LiCaFeO3 (C2)

This crystal was built from LiMgFeO3 (Imm2; itself a constructed crystal) by replacing Mg by Ca.

r2SCAN: meta-GGA DFT (VASP), gave the structure
HSE06: hybrid DFT (VASP), at the r2SCAN geometry
PBEsol: plane-wave DFT (VASP), relaxed for itself

Computing times, on virtual CPUs of a shared Intel Xeon server
Method | k-points | One run
r2SCAN (VASP) | 7×7×7 | not given
PBEsol (VASP) | 7×7×7 | not given
r2SCAN0 (VASP) | 3×3×3 | not given
HSE06 (VASP) | 3×3×3 | not given
PBEsol+DMFT (w2dynamics) | 12×12×12 | 7.5 min on 8 CPUs
One run is the wall time to compute the 12-atom cell from scratch, at fixed geometry with those k-points, plus any analysis of its bands, orbitals and charges, which differs between methods. Semilocal runs correct the energies, forces and stresses of r2SCAN0 (VASP) and HSE06 (VASP) for a coarse k-mesh, and a single run's time leaves them out. DMFT's k-points and times are for primitive cells, which can have fewer atoms, and one run covers its bands and all the iterations of its loop.

To within 0.02 Å, the relaxed crystal has the higher symmetry Imm2. In a test of crystals so near a higher symmetry, about one in twenty had stopped over 1 meV per atom short of its minimum. The HSE06 k-mesh is coarse, which can put its gap about 0.05 eV off. Bulk LiCaFeO3 was computed with one antiparallel order, which can lower its symmetry. At its relaxed geometry under PBEsol, the parallel order ends about 155 meV per magnetic atom higher, and no other order was tried.

Method | Band gap (eV) | Formation energy (eV/atom) | Volume per atom (Å³) | Harmonic-mean hole mass (m_e)
r2SCAN | 1.61 | −2.299 | 11.12 | n/a
HSE06 | 3.52 | n/a | n/a | 2.81
PBEsol | 0.64 | −2.032 | 10.99 | n/a

In r2SCAN the gap is nearly direct; the valence edge is mainly O p and Fe d; the conduction edge is mainly Fe d. In Quantum ESPRESSO, PBEsol gives a band gap of 0.79 eV (while in VASP it gives 0.64 eV). r2SCAN0 typically makes a semiconductor's gap 0.7 eV too wide. The hybrid r2SCAN0 in the program VASP disagrees on the band gap, giving 4.94 eV. Dynamical mean-field theory (PBEsol+DMFT in w2dynamics; U = 7.2 eV and J = 0.82 eV on Fe d; a static U of 8 eV on O p) describes the paramagnet at 600 K. Such results depend on U and J. The paramagnet is an insulator, but the Monte Carlo doesn't settle the size of its gap. It has unscreened d moments of up to 4.7 μB.

At 0 K, the machine-learned potential PET-OMat-S finds no imaginary vibration in a supercell of 48 atoms.

{"space_group": "C2 (No. 5)", "abc_angstrom": [5.225, 10.195, 3.126], "angles": [90, 126.73, 90], "sites": [["Li", "2a", 0, 0.0443, 0], ["O", "2b", 0, 0.7702, 0.5], ["O", "2b", 0, 0.1549, 0.5], ["O", "2b", 0, 0.5072, 0.5], ["Ca", "2a", 0, 0.338, 0], ["Fe", "2a", 0, 0.6494, 0]]}